Relaxed structures: I4/mmm MoSi2(001) on Cmcm DyCl3(001)

13 cells of MoSi2(001) on 6 of DyCl3(001), with [2-30] along [100]; the film is strained by +2.3% and −1.7% in the plane and +0.3% along its normal. The learned potential PET-MAD placed the film on the substrate, for up to three pairs of terminations. DFT then relaxed up to 6 Å on each side of the interface, with the rest of the substrate held and the rest of the film rigid, and the same atoms of each slab alone.

The interface (90 Cl, 30 Dy, 39 Mo and 78 Si atoms), relaxed in r2SCAN+rVV10:
237
Lattice="11.3307 0 0 0 11.7985 0 0 0 48" pbc="T T F"
Cl 1.886 3.868 7.335
Cl 5.663 3.868 7.335
Cl 9.44 3.868 7.335
Cl 3.775 9.767 7.335
Cl 7.552 9.767 7.335
Cl 11.329 9.767 7.335
Cl 1.887 1.003 8.874
Cl 5.664 1.003 8.874
Cl 9.441 1.003 8.874
Cl 3.775 6.902 8.874
Cl 7.552 6.902 8.874
Cl 11.329 6.902 8.874
Dy 3.773 2.907 9.009
Dy 7.55 2.907 9.009
Dy 11.327 2.907 9.009
Dy 1.885 8.806 9.009
Dy 5.662 8.806 9.009
Dy 9.439 8.806 9.009
Cl 1.887 4.179 10.552
Cl 5.663 4.179 10.552
Cl 9.44 4.179 10.552
Cl 3.775 10.078 10.552
Cl 7.552 10.078 10.552
Cl 11.329 10.078 10.552
Cl 0.001 1.736 11.667
Cl 3.778 1.736 11.667
Cl 7.555 1.736 11.667
Cl 1.89 7.636 11.667
Cl 5.667 7.636 11.667
Cl 9.444 7.636 11.667
Dy 1.889 3.03 13.235
Dy 5.665 3.03 13.235
Dy 9.442 3.03 13.235
Cl 0 4.886 13.235
Cl 3.777 4.886 13.235
Cl 7.554 4.886 13.235
Dy 0 8.929 13.235
Dy 3.777 8.929 13.235
Dy 7.554 8.929 13.235
Cl 1.889 10.785 13.235
Cl 5.665 10.785 13.235
Cl 9.442 10.785 13.235
Cl 0 1.742 14.787
Cl 3.777 1.742 14.787
Cl 7.554 1.742 14.787
Cl 1.889 7.641 14.787
Cl 5.665 7.641 14.787
Cl 9.442 7.641 14.787
Cl 1.889 4.157 15.914
Cl 5.665 4.157 15.914
Cl 9.442 4.157 15.914
Cl 0 10.056 15.914
Cl 3.777 10.056 15.914
Cl 7.554 10.056 15.914
Cl 1.889 1.013 17.466
Cl 5.665 1.013 17.466
Cl 9.442 1.013 17.466
Dy 0 2.869 17.466
Dy 3.777 2.869 17.466
Dy 7.554 2.869 17.466
Cl 0 6.913 17.466
Cl 3.777 6.913 17.466
Cl 7.554 6.913 17.466
Dy 1.889 8.768 17.466
Dy 5.665 8.768 17.466
Dy 9.442 8.768 17.466
Cl 1.889 4.157 19.019
Cl 5.665 4.157 19.019
Cl 9.442 4.157 19.019
Cl 0 10.056 19.019
Cl 3.777 10.056 19.019
Cl 7.554 10.056 19.019
Cl 0 1.742 20.146
Cl 3.777 1.742 20.146
Cl 7.554 1.742 20.146
Cl 1.889 7.641 20.146
Cl 5.665 7.641 20.146
Cl 9.442 7.641 20.146
Dy 1.889 3.03 21.698
Dy 5.665 3.03 21.698
Dy 9.442 3.03 21.698
Cl 0 4.886 21.698
Cl 3.777 4.886 21.698
Cl 7.554 4.886 21.698
Dy 0 8.929 21.698
Dy 3.777 8.929 21.698
Dy 7.554 8.929 21.698
Cl 1.889 10.785 21.698
Cl 5.665 10.785 21.698
Cl 9.442 10.785 21.698
Cl 0.001 1.739 23.275
Cl 3.776 1.74 23.273
Cl 7.555 1.734 23.27
Cl 1.888 7.639 23.274
Cl 5.667 7.639 23.272
Cl 9.443 7.64 23.276
Cl 1.888 4.187 24.333
Cl 5.667 4.188 24.327
Cl 9.444 4.184 24.329
Cl 0.001 10.092 24.339
Cl 3.773 10.093 24.324
Cl 7.559 10.094 24.326
Dy -0.001 2.934 25.901
Dy 3.78 2.939 25.891
Dy 7.554 2.923 25.878
Dy 1.893 8.834 25.885
Dy 5.666 8.848 25.876
Dy 9.441 8.839 25.891
Cl 1.893 1.041 26.104
Cl 5.658 1.028 26.077
Cl 9.446 1.03 26.1
Cl 0.001 6.942 26.093
Cl 3.785 6.941 26.085
Cl 7.551 6.948 26.096
Cl 1.886 3.995 27.5
Cl 5.685 3.967 27.497
Cl 9.426 3.989 27.494
Cl 0.008 9.88 27.514
Cl 3.783 9.887 27.494
Cl 7.55 9.9 27.494
Si 2.224 0.336 30.526
Si 6.592 1.232 30.518
Si 10.954 2.129 30.514
Si 5.703 5.778 30.548
Si 10.069 6.682 30.502
Si 3.106 7.579 30.514
Si 9.2 11.228 30.545
Si 3.975 3.039 30.55
Si 8.333 3.955 30.59
Si 1.351 4.868 30.587
Si 7.47 8.481 30.57
Si 0.49 9.395 30.602
Si 4.844 10.31 30.584
Mo 4.41 0.78 31.741
Mo 8.767 1.687 31.744
Mo 10.513 4.408 31.749
Mo 3.537 5.313 31.744
Mo 7.894 6.221 31.747
Mo 0.923 7.132 31.748
Mo 5.281 8.04 31.743
Mo 9.637 8.947 31.745
Mo 0.051 11.671 31.749
Mo 1.793 2.592 31.756
Mo 6.153 3.5 31.756
Mo 2.663 9.856 31.751
Mo 7.023 10.764 31.754
Si 2.232 0.326 33.026
Si 6.588 1.234 33.022
Si 10.944 2.141 33.021
Si 3.972 3.045 33.032
Si 8.332 3.953 33.046
Si 1.36 4.861 33.046
Si 5.717 5.768 33.032
Si 10.075 6.676 33.018
Si 3.101 7.584 33.02
Si 7.457 8.492 33.039
Si 4.845 10.311 33.044
Si 9.204 11.218 33.031
Si 0.485 9.402 33.051
Si 4.409 0.781 34.322
Si 8.767 1.684 34.322
Si 1.792 2.589 34.323
Si 6.15 3.499 34.324
Si 10.51 4.409 34.324
Si 3.539 5.317 34.323
Si 7.897 6.224 34.322
Si 0.922 7.13 34.322
Si 5.277 8.037 34.323
Si 9.636 8.944 34.324
Si 2.666 9.854 34.324
Si 7.026 10.766 34.324
Si 0.052 11.675 34.323
Mo 2.23 0.324 35.633
Mo 6.588 1.232 35.633
Mo 10.946 2.139 35.633
Mo 3.973 3.047 35.633
Mo 8.331 3.954 35.633
Mo 1.358 4.862 35.633
Mo 5.716 5.77 35.633
Mo 10.074 6.677 35.633
Mo 3.101 7.585 35.633
Mo 7.459 8.492 35.633
Mo 0.487 9.4 35.633
Mo 4.845 10.308 35.633
Mo 9.203 11.215 35.633
Si 4.409 0.779 36.905
Si 8.767 1.687 36.905
Si 1.794 2.594 36.905
Si 6.152 3.502 36.905
Si 10.51 4.41 36.905
Si 3.537 5.317 36.905
Si 7.895 6.225 36.905
Si 0.922 7.132 36.905
Si 5.28 8.04 36.905
Si 9.638 8.947 36.905
Si 2.666 9.855 36.905
Si 7.023 10.762 36.905
Si 0.051 11.67 36.905
Si 2.23 0.323 38.208
Si 6.588 1.231 38.208
Si 10.946 2.138 38.208
Si 3.973 3.046 38.208
Si 8.331 3.954 38.208
Si 1.359 4.861 38.208
Si 5.716 5.769 38.208
Si 10.074 6.676 38.208
Si 3.102 7.584 38.208
Si 7.46 8.492 38.208
Si 0.487 9.399 38.208
Si 4.845 10.307 38.208
Si 9.203 11.214 38.208
Mo 4.407 0.775 39.465
Mo 8.765 1.683 39.465
Mo 1.792 2.591 39.465
Mo 6.15 3.498 39.465
Mo 10.508 4.406 39.465
Mo 3.536 5.313 39.465
Mo 7.894 6.221 39.465
Mo 0.921 7.128 39.465
Mo 5.279 8.036 39.465
Mo 9.637 8.944 39.465
Mo 2.664 9.851 39.465
Mo 7.022 10.759 39.465
Mo 0.049 11.666 39.465
Si 2.231 0.323 40.703
Si 6.589 1.23 40.703
Si 10.947 2.138 40.703
Si 3.974 3.046 40.703
Si 8.332 3.953 40.703
Si 1.359 4.861 40.703
Si 5.717 5.768 40.703
Si 10.075 6.676 40.703
Si 3.102 7.583 40.703
Si 7.46 8.491 40.703
Si 0.488 9.399 40.703
Si 4.846 10.306 40.703
Si 9.204 11.214 40.703

The strained slab of I4/mmm MoSi2(001) alone (39 Mo and 78 Si atoms), relaxed in r2SCAN+rVV10:
117
Lattice="11.3307 0 0 0 11.7985 0 0 0 24" pbc="T T F"
Si 2.229 0.324 6.921
Si 6.587 1.231 6.922
Si 10.945 2.139 6.922
Si 3.972 3.047 6.921
Si 8.33 3.954 6.922
Si 1.357 4.862 6.921
Si 5.715 5.769 6.921
Si 10.073 6.677 6.922
Si 3.1 7.585 6.921
Si 7.458 8.492 6.921
Si 0.485 9.4 6.921
Si 4.843 10.307 6.922
Si 9.201 11.215 6.921
Mo 4.408 0.778 8.117
Mo 8.766 1.685 8.117
Mo 1.793 2.593 8.117
Mo 6.151 3.501 8.117
Mo 10.509 4.408 8.117
Mo 3.536 5.316 8.117
Mo 7.894 6.223 8.117
Mo 0.921 7.131 8.117
Mo 5.279 8.038 8.117
Mo 9.637 8.946 8.117
Mo 2.664 9.854 8.117
Mo 7.022 10.761 8.117
Mo 0.05 11.669 8.117
Si 2.228 0.324 9.403
Si 6.587 1.232 9.403
Si 10.944 2.139 9.403
Si 3.972 3.047 9.403
Si 8.33 3.954 9.403
Si 1.357 4.862 9.403
Si 5.715 5.77 9.403
Si 10.073 6.677 9.403
Si 3.1 7.585 9.403
Si 7.458 8.492 9.403
Si 0.485 9.4 9.403
Si 4.843 10.307 9.403
Si 9.201 11.215 9.403
Si 4.407 0.778 10.693
Si 8.765 1.686 10.693
Si 1.792 2.593 10.693
Si 6.15 3.501 10.693
Si 10.508 4.409 10.693
Si 3.535 5.316 10.693
Si 7.893 6.224 10.693
Si 0.921 7.131 10.693
Si 5.279 8.039 10.693
Si 9.636 8.947 10.693
Si 2.664 9.854 10.693
Si 7.022 10.762 10.693
Si 0.049 11.669 10.693
Mo 2.228 0.324 12.003
Mo 6.586 1.232 12.003
Mo 10.944 2.139 12.003
Mo 3.971 3.047 12.003
Mo 8.329 3.955 12.003
Mo 1.356 4.862 12.003
Mo 5.714 5.77 12.003
Mo 10.072 6.677 12.003
Mo 3.099 7.585 12.003
Mo 7.457 8.492 12.003
Mo 0.485 9.4 12.003
Mo 4.843 10.308 12.003
Mo 9.201 11.215 12.003
Si 4.407 0.779 13.275
Si 8.765 1.687 13.275
Si 1.792 2.594 13.275
Si 6.15 3.502 13.275
Si 10.508 4.41 13.275
Si 3.535 5.317 13.275
Si 7.893 6.225 13.275
Si 0.92 7.132 13.275
Si 5.278 8.04 13.275
Si 9.636 8.947 13.275
Si 2.664 9.855 13.275
Si 7.022 10.763 13.275
Si 0.049 11.67 13.275
Si 2.228 0.323 14.578
Si 6.586 1.231 14.578
Si 10.944 2.139 14.578
Si 3.971 3.046 14.578
Si 8.329 3.954 14.578
Si 1.357 4.861 14.578
Si 5.714 5.769 14.578
Si 10.072 6.676 14.578
Si 3.1 7.584 14.578
Si 7.458 8.492 14.578
Si 0.485 9.399 14.578
Si 4.843 10.307 14.578
Si 9.201 11.214 14.578
Mo 4.405 0.775 15.835
Mo 8.763 1.683 15.835
Mo 1.79 2.591 15.835
Mo 6.149 3.498 15.835
Mo 10.506 4.406 15.835
Mo 3.534 5.313 15.835
Mo 7.892 6.221 15.835
Mo 0.919 7.129 15.835
Mo 5.277 8.036 15.835
Mo 9.635 8.944 15.835
Mo 2.662 9.851 15.835
Mo 7.02 10.759 15.835
Mo 0.047 11.666 15.835
Si 2.229 0.323 17.073
Si 6.587 1.231 17.073
Si 10.945 2.138 17.073
Si 3.972 3.046 17.073
Si 8.33 3.953 17.073
Si 1.357 4.861 17.073
Si 5.715 5.769 17.073
Si 10.073 6.676 17.073
Si 3.1 7.584 17.073
Si 7.458 8.491 17.073
Si 0.486 9.399 17.073
Si 4.844 10.306 17.073
Si 9.202 11.214 17.073
